Relaxed structures from a DFT study of one Cl2 molecule in amorphous SiOCN with 11% H (modelled as Si40O40N18C10H14)

They can include metastable forms, forms that only their symmetry keeps from distorting, and reference structures, such as a clean host or a free molecule. Many lattices were held, and may come from another functional. Learned potentials proposed many of the starting structures, and made any amorphous part.

A cell of the film with one added Cl2 (10 C, 2 Cl, 14 H, 18 N, 40 O and 40 Si atoms), relaxed in r2SCAN+rVV10:
124
Lattice="11.6475 0.0188 0.1176 0.0186 11.5256 -0.0268 0.1177 -0.0266 11.4698" pbc="T T T"
O 2.37 11.366 0.009
O 0.145 4.137 0.319
H 6.237 3.092 0.37
Si 7.43 5.041 0.423
N 4.08 5.79 0.38
Si 5.237 7.082 0.612
C 9.306 5.112 0.743
O 11.591 6.929 0.732
O 7.432 9.298 0.737
Si 8.044 7.808 0.766
O 0.079 0.776 0.881
Si 10.345 3.574 0.941
Si 8.089 10.79 0.95
N 6.846 6.568 1.022
H 3.688 8.875 1.007
N 6.585 3.677 1.139
Si 11.221 10.792 1.263
C 4.415 8.371 1.653
Si 3.4 5.131 1.832
O 1.787 5.269 1.807
N 9.623 10.483 1.817
Si 0.711 6.497 2.031
H 5.126 9.143 1.951
O 7.179 0.058 2.073
O 3.992 3.65 2.131
N 9.056 7.663 2.13
O 0.678 10.243 2.175
Si 9.386 5.996 2.395
Si 5.569 3.342 2.517
H 11.336 2.226 2.751
C 10.596 3.036 2.759
N 1.688 7.765 2.801
Si 9.504 9.124 2.9
O 5.598 1.802 3.039
H 9.667 2.584 3.142
O 3.85 6.081 3.065
Si 3.448 7.67 3.053
O 8.294 5.171 3.281
C 10.97 6.011 3.273
Si 6.337 0.387 3.428
Si 0.851 9.17 3.353
O 5.325 10.639 3.637
O 5.928 4.344 3.757
N 10.875 8.801 3.906
O 8.256 9.322 3.928
Si 11.097 4.349 4.049
Si 7.036 5.384 4.277
O 6.693 6.988 4.292
H 1.807 3.988 4.375
O 1.628 9.929 4.545
Si 10.671 7.247 4.648
N 3.901 8.32 4.566
H 8.374 0.465 4.706
N 0.944 4.304 4.809
Si 7.71 8.141 4.924
Si 4.948 9.676 4.91
C 7.328 0.6 5.003
Cl 10.609 11.252 5.236
H 7.234 1.642 5.342
O 10.075 4.492 5.351
N 9.113 7.129 5.436
O 0.189 6.92 5.602
O 7.516 4.993 5.798
Cl 10.599 1.616 5.933
Si 1.109 5.604 5.927
O 2.64 6.115 5.855
C 6.57 9.237 5.932
Si 2.263 10.162 5.999
N 3.942 10.57 5.995
Si 3.366 7.542 6.052
Si 9.045 5.471 6.154
Si 7.052 11.055 6.491
O 4.75 7.205 6.792
O 1.428 11.363 6.753
N 2.352 8.661 6.921
Si 5.954 8.171 7.296
O 5.766 0.216 7.367
H 3.63 2.014 7.407
O 0.657 5.224 7.431
Si 4.546 10.718 7.615
O 8.183 11.09 7.651
N 9.529 5.243 7.785
H 2.258 3.037 7.884
O 6.874 7.06 8.111
Si 1.812 0.567 8.22
C 2.834 2.143 8.155
N 5.307 9.323 8.355
H 8.905 5.7 8.454
Si 11.061 4.986 8.555
Si 2.309 9.116 8.582
C 3.093 10.844 8.753
O 9.493 1.442 8.919
O 0.75 9.237 8.972
O 4.686 5.757 9.082
Si 8.85 11.46 9.079
O 9.981 10.298 9.179
N 11.556 3.49 9.321
Si 6.197 6.333 9.424
C 0.434 0.587 9.547
H 7.289 4.288 9.609
O 3.188 8.224 9.643
Si 10.76 2.014 9.756
O 11.049 6.037 9.81
Si 11.465 10.379 9.781
Si 3.508 2.33 9.894
Si 4.749 8.775 9.855
O 2.217 4.957 10.069
N 7.173 5.131 10.174
O 4.432 3.584 10.26
Si 3.841 5.099 10.304
O 4.457 1.094 10.377
Si 3.72 11.189 10.436
Si 1.123 3.804 10.463
N 5.761 7.608 10.494
H 6.899 11.226 10.597
C 7.917 0.058 10.758
H 7.824 1.136 10.942
N 2.07 2.424 10.889
O 4.749 10.045 10.888
O 9.229 7.524 10.998
Si 1.306 0.913 11.161
O 10.122 2.366 11.277
Si 10.425 6.4 11.259
O 11.446 9.96 11.342

A cell of the film with one added Cl2 (10 C, 2 Cl, 14 H, 18 N, 40 O and 40 Si atoms), relaxed in r2SCAN+rVV10:
124
Lattice="11.6475 0.0188 0.1176 0.0186 11.5256 -0.0268 0.1177 -0.0266 11.4698" pbc="T T T"
O 2.37 11.368 0.017
O 0.137 4.128 0.331
H 6.241 3.105 0.358
Si 7.435 5.049 0.408
N 4.078 5.801 0.382
Si 5.237 7.089 0.61
C 9.305 5.113 0.735
O 11.595 6.924 0.732
Si 8.048 7.809 0.745
O 7.447 9.303 0.697
O 0.087 0.779 0.901
Si 10.332 3.569 0.942
Si 8.104 10.788 0.934
N 6.848 6.573 1.007
H 3.7 8.892 1.013
N 6.603 3.684 1.124
Si 11.225 10.793 1.28
C 4.419 8.378 1.658
Si 3.406 5.131 1.835
O 1.792 5.266 1.81
N 9.626 10.487 1.825
Si 0.708 6.49 2.037
H 5.134 9.144 1.967
O 7.184 0.033 2.06
O 4.024 3.655 2.108
N 9.045 7.667 2.116
O 0.681 10.257 2.201
Si 9.375 6.001 2.386
Si 5.598 3.352 2.507
H 11.289 2.21 2.764
C 10.559 3.028 2.765
N 1.679 7.766 2.806
Si 9.497 9.119 2.899
O 5.685 1.817 3.033
H 9.616 2.595 3.136
O 3.849 6.086 3.067
Si 3.439 7.673 3.052
Cl 2.324 1.194 3.276
O 8.28 5.18 3.272
C 10.955 6.002 3.267
Si 6.39 0.39 3.432
Si 0.823 9.16 3.37
O 5.336 10.683 3.672
O 5.924 4.353 3.753
N 10.857 8.784 3.891
O 8.244 9.322 3.921
Si 11.065 4.348 4.05
Si 7.027 5.394 4.275
O 6.676 6.996 4.283
H 1.765 3.946 4.418
Si 10.652 7.245 4.639
N 3.88 8.337 4.563
O 1.548 9.915 4.592
H 8.476 0.357 4.717
Cl 3.2 2.041 4.839
N 0.905 4.316 4.809
Si 7.697 8.142 4.917
Si 4.928 9.691 4.914
C 7.432 0.562 4.995
H 7.402 1.611 5.327
O 10.032 4.475 5.34
N 9.096 7.128 5.429
O 0.163 6.921 5.602
O 7.495 5.005 5.801
O 2.622 6.125 5.839
Si 1.09 5.611 5.921
C 6.558 9.238 5.927
Si 3.346 7.551 6.05
Si 2.221 10.159 6.023
N 3.907 10.559 6.005
Si 9.03 5.471 6.152
Si 7.063 11.04 6.484
O 4.731 7.215 6.79
O 1.376 11.364 6.771
N 2.33 8.656 6.937
O 5.762 0.216 7.322
Si 5.942 8.176 7.291
O 0.663 5.231 7.433
H 3.66 1.988 7.465
Si 4.539 10.722 7.607
O 8.179 11.072 7.659
N 9.529 5.255 7.783
H 2.287 3.04 7.88
O 6.861 7.062 8.101
Si 1.805 0.567 8.231
C 2.838 2.14 8.179
N 5.306 9.333 8.352
H 8.92 5.733 8.452
Si 11.064 4.988 8.551
Si 2.309 9.114 8.594
C 3.091 10.849 8.755
O 9.522 1.438 8.875
O 0.755 9.237 8.997
O 4.68 5.757 9.082
Si 8.865 11.464 9.071
O 9.989 10.297 9.185
N 11.562 3.491 9.323
Si 6.192 6.336 9.417
C 0.436 0.59 9.562
H 7.312 4.304 9.587
O 3.193 8.227 9.652
Si 10.765 2.017 9.751
O 11.058 6.033 9.81
Si 11.47 10.381 9.796
Si 3.506 2.336 9.919
Si 4.754 8.782 9.855
O 2.215 4.958 10.08
N 7.176 5.138 10.16
O 4.431 3.59 10.272
Si 3.838 5.106 10.31
O 4.457 1.098 10.392
Si 3.72 11.192 10.441
Si 1.119 3.808 10.474
N 5.761 7.612 10.489
H 6.917 11.267 10.593
C 7.94 0.081 10.753
H 7.867 1.159 10.945
N 2.068 2.429 10.909
O 4.752 10.051 10.888
O 9.239 7.521 10.984
Si 1.306 0.919 11.172
O 10.116 2.361 11.269
Si 10.432 6.397 11.257
O 11.451 9.965 11.358

A cell of the film with one added Cl2 (10 C, 2 Cl, 14 H, 18 N, 40 O and 40 Si atoms), relaxed in r2SCAN+rVV10:
124
Lattice="11.6475 0.0188 0.1176 0.0186 11.5256 -0.0268 0.1177 -0.0266 11.4698" pbc="T T T"
O 0.169 4.107 0.327
H 6.263 3.096 0.37
Si 7.457 5.042 0.419
N 4.117 5.782 0.383
Si 5.27 7.082 0.608
C 9.337 5.103 0.725
O 11.63 6.913 0.719
O 7.478 9.298 0.717
Si 8.08 7.803 0.751
O 0.11 0.774 0.87
Si 10.359 3.556 0.932
Si 8.133 10.787 0.937
N 6.878 6.57 1.021
H 3.726 8.882 0.997
N 6.621 3.673 1.14
Si 11.263 10.788 1.262
C 4.448 8.375 1.644
Si 3.443 5.119 1.835
O 1.828 5.256 1.802
N 9.664 10.485 1.813
H 5.164 9.143 1.947
Si 0.75 6.486 2.02
O 7.216 0.058 2.052
O 4.04 3.639 2.144
N 9.092 7.658 2.113
O 0.723 10.259 2.179
Si 9.427 5.991 2.375
Si 5.621 3.339 2.53
H 11.338 2.199 2.743
C 10.605 3.014 2.756
N 1.72 7.763 2.786
Si 9.545 9.115 2.889
Si 3.477 7.669 3.038
O 5.689 1.81 3.087
H 9.67 2.575 3.141
O 3.885 6.081 3.061
O 8.333 5.163 3.255
C 11.008 5.992 3.255
Si 0.872 9.165 3.343
Si 6.423 0.381 3.436
O 5.382 10.659 3.655
O 5.967 4.357 3.758
N 10.911 8.783 3.875
O 8.293 9.325 3.912
Si 11.124 4.336 4.037
H 1.836 3.999 4.33
Si 7.082 5.397 4.253
O 6.733 6.997 4.251
Si 10.712 7.243 4.621
N 3.92 8.326 4.552
O 1.611 9.933 4.551
H 8.515 0.308 4.705
N 0.974 4.274 4.795
Si 7.748 8.139 4.901
Si 4.968 9.678 4.902
C 7.477 0.531 4.991
H 7.465 1.581 5.32
O 10.109 4.478 5.34
N 9.157 7.138 5.41
O 0.219 6.899 5.584
O 7.575 5.031 5.771
O 2.67 6.101 5.824
Si 1.14 5.583 5.907
C 6.597 9.215 5.917
Si 3.389 7.531 6.032
Si 2.261 10.149 5.997
N 3.941 10.566 5.98
Si 9.102 5.488 6.133
Si 7.103 11.006 6.48
O 1.393 11.336 6.748
O 4.776 7.181 6.763
N 2.374 8.642 6.913
Cl 5.717 3.356 7.244
O 5.803 0.167 7.32
Si 5.976 8.148 7.278
H 3.568 1.978 7.364
O 0.707 5.204 7.417
Si 4.564 10.698 7.59
O 8.224 11.017 7.654
N 9.589 5.292 7.764
Cl 7.445 2.664 7.942
H 2.21 3.01 7.863
C 2.799 2.123 8.132
O 6.892 7.044 8.103
Si 1.807 0.538 8.211
N 5.316 9.299 8.331
H 8.969 5.766 8.426
Si 11.104 4.988 8.541
Si 2.338 9.097 8.574
C 3.11 10.832 8.73
O 9.561 1.398 8.863
O 0.78 9.217 8.97
O 4.689 5.782 9.093
Si 8.89 11.418 9.072
O 10.013 10.257 9.202
N 11.579 3.483 9.315
Si 6.216 6.329 9.424
C 0.453 0.564 9.55
H 7.354 4.31 9.603
O 3.213 8.218 9.647
Si 10.796 2.001 9.746
O 11.1 6.03 9.803
Si 4.776 8.768 9.845
Si 11.501 10.352 9.793
Si 3.52 2.33 9.855
O 2.229 4.963 10.081
O 4.433 3.585 10.243
N 7.192 5.139 10.179
O 4.48 1.096 10.324
Si 3.855 5.102 10.308
Si 3.748 11.189 10.407
Si 1.144 3.799 10.463
N 5.793 7.612 10.492
H 6.941 11.239 10.586
C 7.963 0.06 10.746
H 7.881 1.141 10.92
N 2.094 2.417 10.871
O 4.783 10.052 10.862
O 9.266 7.514 10.983
Si 1.339 0.908 11.152
Si 10.462 6.39 11.246
O 10.133 2.351 11.255
O 11.5 9.937 11.353
O 2.527 11.341 11.463

A cell of the film with one added Cl2 (10 C, 2 Cl, 14 H, 18 N, 40 O and 40 Si atoms), relaxed in r2SCAN+rVV10:
124
Lattice="11.6475 0.0188 0.1176 0.0186 11.5256 -0.0268 0.1177 -0.0266 11.4698" pbc="T T T"
O 2.354 11.381 0.031
O 0.13 4.145 0.341
H 6.238 3.085 0.394
Si 7.413 5.048 0.437
N 4.064 5.796 0.39
Si 5.219 7.088 0.624
C 9.291 5.132 0.75
O 11.577 6.963 0.713
O 7.403 9.302 0.734
Si 8.021 7.816 0.768
O 0.055 0.806 0.896
Si 8.048 10.796 0.949
Si 10.326 3.594 0.966
N 6.826 6.573 1.033
H 3.684 8.895 1.02
N 6.571 3.683 1.159
Si 11.188 10.826 1.285
C 4.402 8.38 1.666
Si 3.378 5.151 1.844
O 1.768 5.31 1.803
N 9.584 10.52 1.828
Si 0.695 6.545 2.016
H 5.123 9.143 1.966
O 7.107 0.052 2.054
N 9.029 7.691 2.131
O 3.974 3.672 2.156
O 0.644 10.303 2.21
Si 9.375 6.028 2.394
Si 5.551 3.353 2.537
H 11.288 2.252 2.808
C 10.561 3.074 2.796
N 1.665 7.814 2.793
Si 9.475 9.152 2.908
O 5.569 1.81 3.058
O 3.819 6.103 3.08
Si 3.416 7.693 3.06
H 9.62 2.649 3.179
O 8.293 5.196 3.287
C 10.965 6.059 3.252
Si 6.276 0.367 3.415
Si 0.806 9.204 3.367
O 5.248 10.635 3.629
O 5.928 4.354 3.773
N 10.841 8.827 3.898
O 8.213 9.356 3.92
Si 11.093 4.417 4.043
Si 7.034 5.404 4.281
O 6.68 7.005 4.294
H 1.799 4.035 4.364
Si 10.654 7.284 4.646
N 3.853 8.332 4.585
O 1.555 9.959 4.582
H 8.328 0.418 4.685
N 0.93 4.324 4.805
Si 7.683 8.176 4.923
Si 4.907 9.682 4.92
C 7.277 0.54 4.979
H 7.167 1.584 5.295
O 10.127 4.708 5.354
N 9.091 7.207 5.453
O 0.189 6.967 5.59
O 7.532 5.021 5.802
Si 1.071 5.624 5.929
O 2.614 6.109 5.875
C 6.531 9.241 5.939
Si 2.241 10.136 6.017
N 3.909 10.577 6.012
Si 3.341 7.532 6.067
Cl 9.436 2.231 6.24
Si 9.035 5.572 6.177
Cl 10.986 0.993 6.265
Si 7.022 11.04 6.501
O 4.733 7.194 6.791
O 1.398 11.323 6.792
N 2.336 8.65 6.949
Si 5.927 8.167 7.302
O 5.744 0.213 7.38
H 3.594 2.01 7.41
O 0.615 5.236 7.428
Si 4.52 10.719 7.63
O 8.165 11.075 7.655
N 9.497 5.302 7.806
H 2.22 3.031 7.889
O 6.852 7.064 8.121
C 2.801 2.141 8.161
Si 1.785 0.565 8.253
N 5.277 9.318 8.362
H 8.877 5.748 8.486
Si 11.028 4.999 8.563
Si 2.286 9.114 8.608
C 3.069 10.844 8.771
O 9.461 1.42 8.99
O 0.729 9.24 9.002
O 4.663 5.77 9.094
Si 8.817 11.439 9.097
O 9.955 10.285 9.209
N 11.519 3.499 9.338
Si 6.177 6.339 9.437
C 0.411 0.589 9.573
H 7.281 4.298 9.618
O 3.167 8.227 9.671
Si 10.732 2.019 9.792
O 11.039 6.048 9.818
Si 11.441 10.381 9.81
Si 3.482 2.339 9.899
Si 4.729 8.779 9.87
O 2.193 4.967 10.079
N 7.151 5.136 10.187
O 4.407 3.593 10.259
Si 3.817 5.108 10.314
O 4.433 1.104 10.383
Si 1.095 3.817 10.475
N 5.745 7.616 10.507
Si 3.699 11.198 10.453
H 6.852 11.185 10.601
C 7.86 0.041 10.755
H 7.747 1.121 10.92
N 2.046 2.436 10.895
O 4.732 10.054 10.897
O 9.201 7.533 10.995
Si 1.288 0.926 11.181
O 10.097 2.382 11.311
Si 10.406 6.419 11.259
O 11.426 9.976 11.374

A cell of the film with one added Cl2 (10 C, 2 Cl, 14 H, 18 N, 40 O and 40 Si atoms), relaxed in r2SCAN+rVV10:
124
Lattice="11.8071 -0.0246 -0.1788 -0.0242 11.4162 0.0065 -0.1796 0.0069 11.4107" pbc="T T T"
O 10.58 7.376 -0.131
O 5.899 7.722 -0.057
Si 10.049 10.132 -0.09
C 2.255 3.479 0.05
Si 5.216 6.209 -0.035
C 0.741 0.795 0.051
Si 7.714 4.77 0.343
Si 9.019 7.559 0.3
C 3.327 6.577 0.355
Si 10.787 3.93 0.473
H 3.829 10.591 0.55
N 1.539 9.347 0.645
C 4.271 9.602 0.643
O 4.046 1.294 0.763
Si 1.289 2.331 1.106
N 6.116 5.099 1.055
Si 2.955 8.413 1.132
Si 2.648 5.106 1.327
H 5.125 9.65 1.328
C 9.194 4.326 1.381
N 10.852 10.023 1.426
Si 0.695 10.67 1.377
O 11.763 3.076 1.508
H 9.048 3.38 1.921
N 9.172 7.706 1.994
H 9.304 5.118 2.134
Si 3.888 1.656 2.33
O 2.327 2.209 2.394
Si 5.409 4.254 2.419
O 3.872 4.765 2.376
H 0.337 5.369 2.417
H 8.321 7.905 2.517
Si 10.471 8.731 2.508
Cl 7.175 10.905 2.454
O 5.161 2.628 2.567
C 1.382 5.52 2.681
O 2.71 8.085 2.704
O 1.285 11.093 2.842
O 0.024 7.917 2.877
Si 1.436 7.261 3.305
O 3.816 0.438 3.391
H 1.615 4.797 3.473
H 8.402 1.778 3.621
N 6.384 4.45 3.788
H 9.292 3.242 4.045
H 6.698 5.397 3.998
O 9.94 9.233 3.96
Si 2.36 0.05 4.074
C 8.612 2.477 4.445
Cl 6.821 10.379 4.393
H 1.68 2.307 4.579
O 10.35 0.269 4.888
O 1.546 7.568 4.908
O 2.573 10.077 4.899
Si 7.06 3.371 4.97
C 1.7 1.399 5.196
Si 10.444 10.103 5.211
H 0.642 1.144 5.331
Si 1.6 9.023 5.638
Si 9.553 1.472 5.675
O 6.019 2.328 5.683
H 8.826 7.583 5.682
O 0.144 9.712 5.724
O 7.523 4.427 6.082
H 0.734 6.34 6.168
N 8.089 7.109 6.196
O 9.502 9.764 6.49
O 10.693 2.253 6.552
O 9.968 5.067 6.625
O 8.514 0.741 6.705
Si 8.421 5.521 6.799
Si 2.335 1.944 6.881
N 0.759 5.692 6.948
N 6.821 9.785 6.945
O 3.897 1.576 7.029
O 2.377 3.569 7.052
O 5.586 7.366 7.132
O 2.079 8.708 7.127
Si 5.449 1.977 7.163
Si 7.047 8.065 7.167
Si 8.338 10.638 7.223
O 3.58 5.9 7.254
Si 2.215 5.089 7.58
Si 11.214 5.173 7.66
O 4.057 10.302 7.767
O 6.069 0.659 7.883
Si 11.512 2.141 7.958
N 1.218 1.333 8.11
O 5.822 3.216 8.134
Si 5.629 10.529 8.066
Si 4.598 6.705 8.251
O 7.991 5.391 8.353
Si 2.869 9.35 8.37
N -0.032 3.764 8.727
O 10.676 6.245 8.785
N 7.575 7.926 8.817
O 8.468 10.516 8.833
O 10.665 1.177 8.958
N 2.102 5.308 9.306
C 3.692 7.995 9.289
N 1.762 10.218 9.397
Si 7.312 6.375 9.45
Si 1.633 0.511 9.631
Si 5.844 3.91 9.588
C 5.524 5.728 9.571
Si 7.618 9.398 9.683
N 5.956 9.924 9.665
O 3.087 1.224 9.835
Si 0.999 4.26 10.122
Si 2.434 6.83 10.075
N 0.879 7.581 10.1
Si 11.31 6.569 10.245
O 11.045 9.799 10.194
Si 0.766 9.243 10.446
O 4.727 3.165 10.482
O 7.219 3.748 10.5
Si 4.858 8.898 10.543
Si 10.639 1.256 10.581
O 10.167 2.778 10.841
Si 3.471 2.325 10.956
N 8.001 6.268 11.014
O 9.476 0.278 11.126
N 8.476 9.155 11.125
N -0.168 5.081 11.173

A cell of the film with one added Cl2 (10 C, 2 Cl, 14 H, 18 N, 40 O and 40 Si atoms), relaxed in r2SCAN+rVV10:
124
Lattice="11.8071 -0.0246 -0.1788 -0.0242 11.4162 0.0065 -0.1796 0.0069 11.4107" pbc="T T T"
O 5.897 7.721 -0.074
Si 10.049 10.136 -0.089
Si 5.211 6.21 -0.039
C 0.743 0.802 0.055
C 2.254 3.488 0.055
Si 9.031 7.559 0.297
Si 7.713 4.775 0.354
C 3.33 6.584 0.358
Si 10.785 3.937 0.47
H 3.807 10.601 0.495
N 1.54 9.349 0.648
C 4.27 9.626 0.622
O 4.026 1.291 0.768
Si 1.285 2.339 1.109
N 6.112 5.112 1.069
Si 2.964 8.427 1.134
Si 2.648 5.115 1.33
H 5.124 9.716 1.304
C 9.195 4.327 1.385
N 10.853 10.027 1.428
Si 0.695 10.674 1.379
O 11.761 3.087 1.508
H 9.052 3.378 1.921
N 9.214 7.686 1.986
H 9.309 5.116 2.142
Si 3.875 1.66 2.334
O 2.318 2.218 2.402
Si 5.403 4.253 2.431
O 3.866 4.764 2.385
H 0.331 5.423 2.378
H 8.359 7.808 2.527
Si 10.475 8.737 2.513
O 5.155 2.624 2.558
C 1.373 5.543 2.667
O 2.716 8.106 2.706
O 1.284 11.1 2.844
O 0.041 7.958 2.925
Cl 5.985 7.69 2.965
Si 1.451 7.276 3.312
O 3.811 0.444 3.398
H 1.57 4.808 3.458
H 8.4 1.76 3.619
N 6.384 4.43 3.799
O 9.896 9.248 3.948
H 9.292 3.224 4.027
H 6.676 5.383 4.016
Si 2.353 0.056 4.08
C 8.616 2.462 4.439
Cl 6.116 9.037 4.468
H 1.677 2.315 4.585
O 10.364 0.26 4.893
O 1.587 7.556 4.918
O 2.562 10.085 4.909
Si 7.068 3.357 4.978
C 1.697 1.406 5.201
Si 10.435 10.09 5.209
H 0.639 1.151 5.339
H 8.721 7.519 5.546
Si 1.601 9.016 5.641
Si 9.559 1.462 5.672
O 6.034 2.31 5.694
O 0.129 9.669 5.704
O 7.539 4.41 6.09
H 0.748 6.334 6.166
N 8.112 7.094 6.237
O 9.492 9.761 6.486
O 10.692 2.244 6.556
O 9.974 5.035 6.629
O 8.499 0.729 6.679
Si 8.433 5.505 6.814
Si 2.34 1.939 6.885
N 0.769 5.675 6.936
O 3.902 1.564 7.022
N 6.82 9.786 6.962
O 2.395 3.562 7.071
O 2.068 8.717 7.136
Si 5.451 1.97 7.173
O 5.591 7.368 7.152
Si 7.055 8.063 7.175
Si 8.332 10.633 7.224
O 3.586 5.9 7.257
Si 2.224 5.086 7.583
Si 11.225 5.162 7.652
O 4.06 10.301 7.771
O 6.07 0.66 7.903
Si 11.515 2.135 7.96
N 1.219 1.324 8.108
O 5.814 3.213 8.144
Si 5.634 10.526 8.073
Si 4.6 6.705 8.258
O 7.995 5.382 8.366
Si 2.871 9.354 8.373
N -0.022 3.758 8.726
O 10.69 6.242 8.768
N 7.582 7.922 8.827
O 8.478 10.515 8.836
O 10.666 1.175 8.961
N 2.103 5.313 9.308
C 3.691 7.996 9.29
N 1.768 10.222 9.406
Si 7.314 6.373 9.457
Si 1.636 0.514 9.634
Si 5.842 3.908 9.598
C 5.524 5.723 9.576
Si 7.623 9.398 9.687
N 5.961 9.921 9.667
O 3.086 1.236 9.833
Si 1.001 4.262 10.123
Si 2.436 6.835 10.077
N 0.883 7.586 10.096
Si 11.315 6.571 10.229
O 11.049 9.808 10.197
Si 0.768 9.247 10.449
O 4.729 3.166 10.501
O 7.214 3.75 10.516
Si 4.859 8.9 10.535
Si 10.64 1.26 10.584
O 10.167 2.782 10.84
Si 3.466 2.33 10.962
N 8.001 6.27 11.022
O 9.479 0.282 11.13
N 8.475 9.159 11.136
N -0.172 5.085 11.166
O 10.404 7.394 11.251

A cell of the film with one added Cl2 (10 C, 2 Cl, 14 H, 18 N, 40 O and 40 Si atoms), relaxed in r2SCAN+rVV10:
124
Lattice="11.8071 -0.0246 -0.1788 -0.0242 11.4162 0.0065 -0.1796 0.0069 11.4107" pbc="T T T"
O 10.582 7.367 -0.133
O 5.9 7.718 -0.056
Si 10.063 10.112 -0.112
Si 5.214 6.207 -0.032
C 0.75 0.796 0.051
C 2.252 3.483 0.059
Si 9.02 7.555 0.289
Si 7.709 4.774 0.359
C 3.329 6.579 0.353
Si 10.78 3.929 0.465
Cl 7.231 1.55 0.619
N 1.546 9.345 0.644
C 4.282 9.599 0.648
H 3.847 10.593 0.563
O 4.028 1.309 0.793
Si 1.279 2.334 1.11
N 6.107 5.095 1.062
Si 2.96 8.412 1.133
Si 2.644 5.116 1.331
H 5.14 9.64 1.329
C 9.205 4.356 1.383
N 10.856 10.012 1.409
Si 0.696 10.666 1.374
O 11.751 3.077 1.504
Cl 7.186 0.08 1.969
H 9.068 3.439 1.969
N 9.175 7.706 1.983
H 9.335 5.183 2.096
Si 3.853 1.664 2.36
O 2.294 2.213 2.413
Si 5.394 4.262 2.438
O 3.865 4.799 2.392
H 0.321 5.402 2.376
H 8.327 7.86 2.525
Si 10.464 8.738 2.502
O 5.098 2.65 2.633
C 1.362 5.531 2.665
O 2.706 8.085 2.705
O 1.269 11.087 2.846
O 0.016 7.935 2.914
Si 1.432 7.263 3.308
O 3.792 0.433 3.405
H 1.567 4.796 3.454
H 8.453 1.843 3.605
N 6.397 4.452 3.788
O 9.895 9.269 3.932
H 6.74 5.393 3.978
Si 2.338 0.041 4.084
H 9.319 3.298 4.1
C 8.64 2.512 4.457
H 1.647 2.293 4.588
O 10.362 0.274 4.887
O 1.56 7.549 4.914
O 2.552 10.068 4.906
Si 7.068 3.376 4.977
C 1.683 1.388 5.208
Si 10.432 10.104 5.197
H 0.63 1.126 5.362
Si 1.588 9.007 5.643
Si 9.56 1.474 5.674
O 6.037 2.32 5.685
O 0.12 9.672 5.705
H 8.878 7.591 5.766
O 7.506 4.435 6.096
H 0.738 6.327 6.164
N 8.096 7.106 6.198
O 9.482 9.759 6.466
O 10.699 2.246 6.559
O 9.964 5.058 6.628
O 8.496 0.728 6.666
Si 8.419 5.519 6.809
Si 2.341 1.937 6.882
N 0.76 5.68 6.944
N 6.812 9.774 6.939
O 3.904 1.569 7.014
O 2.384 3.563 7.053
O 5.592 7.346 7.125
O 2.061 8.707 7.136
Si 5.456 1.966 7.161
Si 7.043 8.069 7.161
Si 8.312 10.628 7.203
O 3.579 5.897 7.253
Si 2.217 5.082 7.58
Si 11.215 5.166 7.657
O 4.058 10.295 7.758
O 6.07 0.651 7.887
Si 11.524 2.137 7.96
N 1.232 1.33 8.117
O 5.817 3.206 8.139
Si 5.636 10.513 8.05
Si 4.601 6.701 8.247
O 7.997 5.378 8.366
Si 2.874 9.348 8.367
N -0.026 3.76 8.727
O 10.681 6.245 8.778
N 7.574 7.919 8.813
O 8.474 10.516 8.816
O 10.676 1.174 8.954
N 2.108 5.302 9.306
C 3.697 7.991 9.286
Si 7.311 6.374 9.448
N 1.777 10.217 9.403
Si 1.646 0.509 9.639
Si 5.83 3.912 9.585
C 5.524 5.725 9.572
Si 7.622 9.398 9.667
N 5.957 9.918 9.658
O 3.099 1.222 9.85
Si 1.003 4.258 10.123
Si 2.441 6.826 10.072
N 0.886 7.574 10.099
Si 11.314 6.566 10.238
O 11.059 9.78 10.177
Si 0.78 9.237 10.442
O 4.717 3.174 10.489
O 7.209 3.738 10.51
Si 4.866 8.898 10.54
Si 10.652 1.253 10.576
O 10.157 2.769 10.842
Si 3.466 2.329 10.972
N 7.995 6.262 11.014
O 9.508 0.254 11.1
N 8.484 9.146 11.106
N -0.172 5.076 11.164
